Relaxed structures from a DFT study of Si on Mo's site in Mo (Im-3m)

They can include metastable forms and reference structures, such as a clean host or a free molecule. Learned potentials proposed many of the starting structures, and made any amorphous part.

A periodic cell (Mo127Si), relaxed in PBEsol:
128
Lattice="0 12.5188 0 12.5188 0 0 0 0 -12.5188" pbc="T T T"
Mo 0 12.517 -12.491
Mo 1.568 1.569 -10.956
Mo 4.697 1.565 -10.952
Mo 7.825 1.565 -10.951
Mo 10.953 1.569 -10.956
Mo 1.564 4.697 -10.952
Mo 4.693 4.694 -10.954
Mo 7.828 4.695 -10.954
Mo 10.957 4.698 -10.952
Mo 1.564 7.825 -10.951
Mo 4.693 7.83 -10.954
Mo 7.828 7.83 -10.955
Mo 10.957 7.826 -10.952
Mo 1.568 10.954 -10.956
Mo 4.697 10.958 -10.952
Mo 7.825 10.958 -10.952
Mo 10.954 10.954 -10.956
Si 0.002 0.003 -9.388
Mo -0.001 3.094 -9.393
Mo 3.13 3.129 -9.393
Mo 6.259 3.126 -9.393
Mo 9.388 3.128 -9.394
Mo 0 6.257 -9.393
Mo 3.128 6.257 -9.393
Mo 6.26 6.258 -9.393
Mo 9.391 6.257 -9.393
Mo 0 9.419 -9.394
Mo 3.13 9.386 -9.394
Mo 6.259 9.39 -9.393
Mo 9.389 9.387 -9.393
Mo 3.097 12.517 -9.393
Mo 6.259 12.517 -9.393
Mo 9.421 12.517 -9.393
Mo 1.57 1.571 -7.821
Mo 4.697 1.565 -7.826
Mo 7.825 1.565 -7.825
Mo 10.952 1.57 -7.821
Mo 1.564 4.698 -7.826
Mo 4.693 4.694 -7.823
Mo 7.828 4.694 -7.823
Mo 10.957 4.698 -7.825
Mo 1.564 7.827 -7.826
Mo 4.692 7.83 -7.823
Mo 7.828 7.829 -7.824
Mo 10.957 7.826 -7.827
Mo 1.568 10.954 -7.822
Mo 4.697 10.958 -7.826
Mo 7.825 10.958 -7.826
Mo 10.953 10.954 -7.823
Mo 0 3.129 -6.262
Mo 3.129 3.127 -6.264
Mo 6.26 3.125 -6.267
Mo 9.39 3.127 -6.265
Mo 0 6.257 -6.265
Mo 3.126 6.258 -6.267
Mo 6.259 6.258 -6.262
Mo 9.392 6.258 -6.267
Mo 0 9.386 -6.264
Mo 3.128 9.389 -6.265
Mo 6.259 9.391 -6.267
Mo 9.391 9.389 -6.265
Mo 0 12.517 -6.296
Mo 3.131 12.517 -6.263
Mo 6.259 12.517 -6.265
Mo 9.388 12.517 -6.263
Mo 1.564 1.566 -4.694
Mo 4.693 1.568 -4.697
Mo 7.828 1.568 -4.697
Mo 10.957 1.565 -4.693
Mo 1.567 4.695 -4.697
Mo 4.696 4.698 -4.694
Mo 7.825 4.697 -4.694
Mo 10.955 4.695 -4.696
Mo 1.567 7.83 -4.697
Mo 4.696 7.826 -4.694
Mo 7.825 7.826 -4.694
Mo 10.955 7.83 -4.698
Mo 1.564 10.959 -4.694
Mo 4.693 10.956 -4.697
Mo 7.828 10.956 -4.697
Mo 10.957 10.959 -4.694
Mo 0 3.126 -3.134
Mo 3.126 3.124 -3.133
Mo 6.26 3.129 -3.133
Mo 9.393 3.125 -3.134
Mo 0 6.258 -3.134
Mo 3.131 6.258 -3.134
Mo 6.259 6.258 -3.133
Mo 9.388 6.258 -3.133
Mo -0.001 9.389 -3.134
Mo 3.126 9.391 -3.134
Mo 6.259 9.386 -3.134
Mo 9.392 9.391 -3.133
Mo 0 12.517 -3.135
Mo 3.128 12.517 -3.134
Mo 6.26 12.517 -3.134
Mo 9.391 12.517 -3.134
Mo 1.564 1.565 -1.566
Mo 4.693 1.568 -1.562
Mo 7.828 1.568 -1.561
Mo 10.957 1.565 -1.565
Mo 1.566 4.694 -1.562
Mo 4.696 4.698 -1.565
Mo 7.825 4.698 -1.565
Mo 10.954 4.694 -1.561
Mo 1.567 7.829 -1.561
Mo 4.697 7.826 -1.565
Mo 7.825 7.826 -1.566
Mo 10.955 7.829 -1.562
Mo 1.564 10.958 -1.565
Mo 4.693 10.956 -1.561
Mo 7.828 10.956 -1.562
Mo 10.957 10.958 -1.566
Mo 0 3.128 -0.005
Mo 3.128 3.126 -0.001
Mo 6.259 3.124 -0.001
Mo 9.391 3.126 -0.002
Mo 0 6.257 -0.002
Mo 3.126 6.258 -0.001
Mo 6.259 6.257 -0.004
Mo 9.392 6.258 0
Mo 0 9.387 -0.005
Mo 3.128 9.389 -0.002
Mo 6.26 9.39 -0.001
Mo 9.391 9.389 -0.001
Mo 3.13 12.517 -0.005
Mo 6.259 12.516 -0.002
Mo 9.388 12.516 -0.005
